Relaxed structures from a DFT study of amorphous Ir35Si65; melt-quenched

They can include metastable forms, forms that only their symmetry keeps from distorting, and reference structures, such as a clean host or a free molecule. Many lattices were held, and may come from another functional. Learned potentials proposed many of the starting structures, and made any amorphous part.

A cell of the glass (49 Ir and 91 Si atoms), relaxed in PBEsol with its volume free:
140
Lattice="12.848 0 0 0 12.848 0 0 0 12.848" pbc="T T T"
Ir 5.908 2.818 0.058
Si 1.475 3.132 0.082
Si 10.28 4.37 0.072
Si 9.798 1.661 0.169
Si 1.815 7.568 0.175
Ir 12.214 10.727 0.298
Ir 3.068 9.668 0.381
Ir 2.603 5.278 0.543
Ir 6.954 9.118 0.841
Si 0.833 12.495 0.81
Si 0.115 5.474 0.857
Si 7.765 11.436 0.961
Si 10.245 12.028 1.05
Ir 5.334 11.443 1.095
Si 3.908 3.364 1.236
Ir 12.418 7.747 1.262
Si 2.865 1.272 1.42
Si 5.386 0.959 1.533
Si 1.002 9.704 1.628
Ir 9.702 6.208 1.741
Ir 0.279 1.805 1.77
Si 7.276 6.667 1.793
Si 8.937 8.536 1.96
Si 4.862 8.805 2.016
Ir 9.494 3.272 2.064
Si 6.956 3.406 2.132
Si 3.076 11.368 2.067
Si 11.916 3.792 2.183
Si 10.78 1.183 2.397
Si 4.03 6.58 2.482
Ir 10.821 9.918 2.482
Si 1.964 4.927 2.781
Si 6.58 12.144 3.224
Ir 8.982 12.125 3.164
Ir 1.787 0.153 3.259
Si 10.837 7.671 3.343
Si 4.57 3.549 3.442
Si 0.039 6.31 3.358
Si 1.588 2.721 3.52
Si 8.316 1.691 3.6
Si 8.608 4.986 3.571
Ir 6.196 5.437 3.634
Ir 6.982 8.677 3.571
Ir 0.351 8.81 3.723
Ir 4.723 10.523 3.703
Ir 5.903 1.596 3.96
Ir 10.964 4.899 4.017
Si 0.406 11.211 3.999
Si 4.033 12.793 4.057
Si 2.77 9.147 4.189
Si 8.919 9.851 4.21
Ir 2.268 6.787 4.276
Ir 11.976 0.597 4.364
Si 10.884 11.281 4.531
Si 4.012 5.397 4.932
Si 11.706 2.887 5.004
Si 7.033 3.687 5.229
Si 7.129 7.133 5.223
Si 6.448 10.244 5.288
Si 9.759 0.793 5.351
Si 3.44 2.672 5.421
Si 10.111 7.471 5.547
Ir 1.075 2.158 5.728
Si 1.903 12.647 5.676
Ir 9.323 3.184 5.789
Si 6.566 0.487 6.022
Si 12.442 8.478 6.044
Ir 1.458 10.264 6.023
Si 3.95 10.87 6.013
Ir 8.327 11.814 6.016
Si 11.594 5.695 6.123
Ir 4.128 0.513 6.396
Si 2.301 7.974 6.417
Ir 10.254 9.767 6.356
Ir 5.772 5.581 6.585
Si 4.622 7.696 6.785
Si 12.389 0.757 7.028
Ir 5.728 2.682 6.975
Si 12.214 11.165 7.03
Si 0.879 4.102 7.075
Si 3.795 4.196 7.123
Ir 0.658 6.531 7.24
Ir 8.438 7.197 7.183
Si 7.9 9.681 7.153
Ir 5.455 9.732 7.421
Si 9.321 4.954 7.517
Si 10.741 2.372 7.68
Si 8.032 2.579 7.772
Si 9.095 12.328 8.209
Ir 11.623 4.628 8.334
Si 2.042 10.657 8.285
Si 2.889 0.04 8.378
Si 10.049 8.528 8.499
Si 5.236 1.059 8.678
Si 6.205 4.304 8.705
Si 4.463 6.239 8.67
Si 3.463 8.803 8.774
Ir 2.429 4.91 8.927
Si 11.96 7.181 8.911
Ir 10.816 10.768 9.015
Si 6.695 11.072 8.959
Si 0.81 1.079 9.195
Si 1.7 7.234 9.346
Ir 7.644 8.755 9.372
Ir 9.263 1.44 9.517
Ir 3.255 2.175 9.503
Si 8.193 6.4 9.483
Si 0.604 3.439 9.569
Si 0.211 11.087 9.633
Ir 8.231 4.08 9.82
Si 10.575 3.328 10.095
Ir 5.123 9.708 10.145
Ir 6.744 0.184 10.173
Si 4.344 4.156 10.194
Si 5.788 7.382 10.219
Si 8.849 10.624 10.477
Si 10.845 12.705 10.51
Si 11.138 5.886 10.63
Si 3.126 10.687 10.913
Si 11.429 9.617 11.073
Si 1.514 5.452 11.184
Ir 0.093 7.577 11.195
Si 4.833 1.321 11.291
Ir 0.291 12.787 11.307
Si 2.178 1.446 11.442
Si 7.695 1.929 11.478
Ir 12.373 4.074 11.635
Si 1.039 9.772 11.645
Si 5.437 11.658 11.591
Ir 9.075 6.051 11.724
Si 8.099 8.306 11.682
Si 7.166 4.54 11.92
Ir 8.855 12.603 11.953
Si 4.726 5.007 12.303
Si 5.056 8.765 12.285
Si 12.068 1.794 12.403
Ir 6.328 6.691 12.436
Ir 3.181 12.462 12.522
Si 10.565 7.66 12.649
Ir 9.622 9.852 12.68

A cell of the glass (49 Ir and 91 Si atoms), relaxed in PBEsol with its volume free:
140
Lattice="12.8941 0 0 0 12.8941 0 0 0 12.8941" pbc="T T T"
Si 5.345 0.173 0.002
Ir 6.19 2.449 0.011
Si 3.376 2.375 0.079
Si 3.99 5.268 0.145
Si 8.739 7.504 0.118
Ir 0.286 0.577 0.164
Ir 4.454 8.88 0.214
Si 1.303 11.232 0.232
Ir 6.158 6.483 0.425
Ir 6.505 11.068 0.592
Si 11.64 11.764 0.633
Ir 12.471 9.523 0.695
Ir 3.029 0.065 0.823
Si 8.812 11.524 1.048
Si 12.583 7.097 1.065
Si 7.892 1.315 1.202
Si 1.095 2.877 1.232
Si 6.683 8.672 1.255
Ir 10.218 0.584 1.398
Ir 8.808 5.465 1.41
Si 10.022 9.101 1.456
Si 4.131 10.859 1.545
Si 6.683 4.387 1.593
Si 1.826 6.276 1.631
Si 11.561 2.586 1.856
Si 4.845 2.678 1.961
Ir 2.88 4.124 1.954
Si 3.469 7.926 2.123
Si 1.248 0.531 2.424
Si 10.898 6.002 2.485
Si 5.17 6.433 2.574
Si 4.357 0.318 2.744
Si 9.355 3.488 2.689
Si 0.783 9.678 2.651
Ir 8.045 9.902 2.711
Ir 11.776 8.292 3.181
Ir 8.36 1.435 3.571
Ir 0.604 2.624 3.575
Ir 5.258 4.275 3.642
Si 8.345 6.078 3.748
Si 3.176 10.064 3.687
Ir 5.47 11.187 3.684
Si 10.364 12.838 3.666
Si 6.097 1.847 3.793
Si 11.524 4.134 3.869
Si 1.3 11.574 3.903
Si 7.679 12.051 3.859
Si 2.136 5.159 3.993
Ir 1.931 7.957 3.996
Si 9.554 8.652 4.09
Si 6.408 9.004 4.2
Si 11.803 10.39 4.442
Si 12.402 0.622 4.579
Ir 6.112 6.762 4.727
Si 2.636 2.279 4.833
Ir 10.399 6.5 4.897
Ir 9.568 10.867 4.873
Ir 4.332 0.567 5.056
Ir 9.38 3.769 5.127
Si 3.725 6.726 5.126
Si 6.991 4.527 5.213
Si 12.669 7.491 5.203
Si 4.965 2.738 5.709
Si 0.686 4.14 5.71
Si 4.355 11.088 5.754
Si 8.516 1.597 5.957
Ir 3.317 4.373 5.966
Ir 0.258 11.48 6.098
Si 2.344 12.776 6.103
Si 1.938 8.942 6.196
Si 11.161 1.733 6.349
Ir 6.652 10.491 6.325
Ir 0.728 1.739 6.383
Si 11.381 4.905 6.466
Ir 1.591 6.557 6.482
Si 7.014 8.007 6.563
Si 8.868 9.579 6.671
Si 10.747 11.465 6.899
Si 5.669 0.082 7.01
Si 9.372 7.23 7.016
Si 5.079 6.203 7.064
Si 8.148 4.011 7.316
Si 12.379 9.587 7.341
Ir 5.861 4.013 7.415
Ir 11.802 7.102 7.381
Ir 2.73 10.777 7.423
Si 2.466 2.938 7.664
Si 7.829 12.057 7.675
Ir 9.768 0.534 7.824
Ir 10.32 3.351 7.85
Si 5.039 9.591 7.912
Ir 7.198 1.642 8.007
Ir 7.519 6.298 8.249
Si 0.493 5.423 8.319
Si 12.641 3.08 8.375
Si 1.09 0.687 8.479
Ir 10.264 9.201 8.476
Si 2.339 7.337 8.638
Si 3.988 12.519 8.572
Ir 0.429 11.388 9.011
Si 5.115 2.514 9.093
Ir 4.732 7.415 9.099
Si 9.422 5.083 9.215
Si 11.541 0.162 9.488
Ir 3.027 1.57 9.538
Si 9.01 2.224 9.539
Si 5.638 5.146 9.518
Ir 12.887 8.553 9.461
Si 2.098 9.675 9.469
Si 8.708 7.683 9.804
Si 11.459 6.727 9.867
Ir 7.975 12.69 9.917
Ir 6.808 9.174 10.033
Si 8.897 10.427 9.961
Ir 4.314 10.593 9.984
Si 11.588 10.321 10.281
Ir 0.242 1.938 10.39
Si 3.385 5.918 10.512
Ir 1.027 6.182 10.519
Si 6.474 1.36 10.808
Si 1.584 3.854 10.927
Si 1.276 12.692 10.917
Si 8.3 4.073 11.026
Si 6.288 11.394 11.074
Ir 4.079 3.725 11.156
Si 9.866 12.529 11.245
Si 3.688 12.643 11.167
Si 5.615 7.668 11.327
Ir 9.77 6.032 11.427
Si 0.736 8.556 11.726
Si 11.28 1.532 11.784
Si 6.256 4.675 11.809
Si 2.834 9.997 11.809
Ir 8.953 1.894 11.918
Si 12.065 5.702 12.123
Si 7.884 9.606 12.125
Ir 10.171 10.399 12.154
Si 2.737 7.299 12.432
Ir 12.409 3.439 12.605
Si 10.039 3.949 12.815

A cell of the glass (49 Ir and 91 Si atoms), relaxed in PBEsol with its volume free:
140
Lattice="12.8924 0 0 0 12.8924 0 0 0 12.8924" pbc="T T T"
Si 12.459 12.387 0.035
Ir 9.143 5.711 0.215
Ir 0.825 5.669 0.313
Si 4.967 0.517 0.414
Si 0.618 2.699 0.361
Si 6.243 9.949 0.472
Ir 2.1 9.816 0.562
Si 10.294 0.46 0.83
Si 12.088 8.865 0.933
Si 2.558 4.048 1.026
Ir 4.785 6.878 1.127
Si 2.276 7.37 1.134
Si 8.726 11.672 1.221
Si 2.706 1.525 1.347
Si 5.648 2.718 1.256
Si 7.073 5.688 1.32
Si 9.277 8.123 1.287
Si 3.967 11.109 1.334
Ir 11.241 6.786 1.652
Si 7.986 2.299 1.81
Ir 11.668 2.633 1.886
Si 10.181 4.516 1.989
Si 6.818 0.169 2.134
Si 0.534 10.605 2.238
Ir 12.022 12.562 2.32
Si 12.752 4.79 2.378
Si 0.74 1.333 2.573
Ir 5.286 9.475 2.574
Ir 4.332 0.208 2.757
Si 4.401 5.318 2.789
Si 7.41 8.45 2.764
Si 2.89 9.291 2.803
Ir 3.899 3.079 2.895
Si 10.512 10.851 3.172
Ir 2.876 6.968 3.392
Ir 11.957 8.873 3.41
Ir 6.529 6.227 3.481
Ir 9.285 3.022 3.619
Ir 8.211 11.725 3.616
Si 11.118 1.566 3.865
Si 5.778 11.372 3.863
Si 11.559 6.561 4
Si 8.641 5.281 4.079
Ir 9.318 8.866 4.054
Si 0.895 7.661 4.418
Si 4.942 7.973 4.385
Ir 1.332 10.155 4.449
Si 3.048 11.768 4.355
Si 5.623 4.106 4.539
Si 0.391 12.352 4.503
Ir 2.1 1.202 4.562
Si 8.773 0.844 4.67
Si 4.525 1.586 4.698
Ir 0.557 5.054 4.662
Si 2.511 3.584 4.766
Ir 10.909 12.432 5.007
Si 0.208 2.694 5.091
Si 7.688 7.521 5.099
Si 7.614 3.233 5.267
Si 11.924 10.185 5.47
Si 8.722 10.489 5.595
Si 3.166 6.618 5.732
Ir 9.912 6.581 5.655
Si 11.41 4.74 6.033
Si 4.324 10.779 6.081
Ir 6.679 11.628 6.096
Ir 10.969 2.334 6.181
Si 1.804 8.75 6.522
Si 5.648 0.95 6.593
Si 4.888 4.552 6.724
Si 8.235 5.136 6.735
Si 0.792 6.26 6.734
Ir 4.213 8.483 6.656
Ir 7.938 1.507 6.815
Ir 2.502 4.647 6.813
Si 2.405 0.475 6.938
Si 6.393 9.368 7.076
Si 10.399 8.331 7.209
Ir 10.319 10.736 7.281
Si 11.308 0.159 7.359
Ir 7.898 7.434 7.44
Si 5.572 6.655 7.561
Si 0.605 12.024 7.734
Ir 12.846 9.701 7.832
Si 8.5 12.261 7.848
Si 6.205 2.931 7.908
Ir 11.581 6.34 7.95
Ir 4.394 12.302 7.892
Si 1.963 2.663 8.036
Si 9.489 3.095 7.974
Si 12.403 2.46 8.146
Si 8.541 9.516 8.556
Si 0.629 7.562 8.7
Si 4.347 1.562 8.792
Ir 6.698 11.02 8.801
Ir 9.058 5.27 9.049
Si 3.938 8.492 8.99
Si 3.175 5.083 9.082
Si 8.509 1.467 9.31
Si 11.471 4.299 9.293
Si 12.601 0.466 9.464
Si 3.348 10.962 9.535
Si 7.263 7.09 9.665
Si 11.548 10.45 9.698
Ir 10.221 12.537 9.704
Ir 5.008 6.361 9.917
Si 1.306 9.685 9.875
Si 6.851 4.583 9.983
Si 10.482 6.89 10.104
Si 5.631 12.725 10.171
Ir 6.19 2.29 10.251
Ir 3.082 2.925 10.26
Ir 2.41 7.256 10.265
Si 5.386 9.926 10.441
Ir 12.721 6.124 10.547
Si 9.721 9.075 10.5
Si 8.116 11.534 10.637
Si 1.266 4.266 10.951
Si 9.409 4.325 11.201
Si 11.025 1.207 11.379
Ir 0.732 0.996 11.556
Ir 11.906 3.504 11.556
Si 1.712 11.67 11.684
Si 3.09 1.039 11.816
Ir 6.158 8.174 11.776
Ir 12.709 10.164 11.85
Ir 4.131 11.647 11.773
Si 7.697 1.399 11.877
Si 8.416 7.521 11.87
Si 0.774 7.928 11.895
Si 10.496 11.28 11.85
Si 4.756 3.276 12.011
Ir 3.324 5.226 12.023
Si 5.652 5.757 12.145
Si 3.716 8.184 12.135
Ir 7.144 3.918 12.44
Si 11.387 5.712 12.412
Ir 8.601 9.864 12.497
Ir 6.882 12.199 12.626
Ir 9.54 2.544 12.823
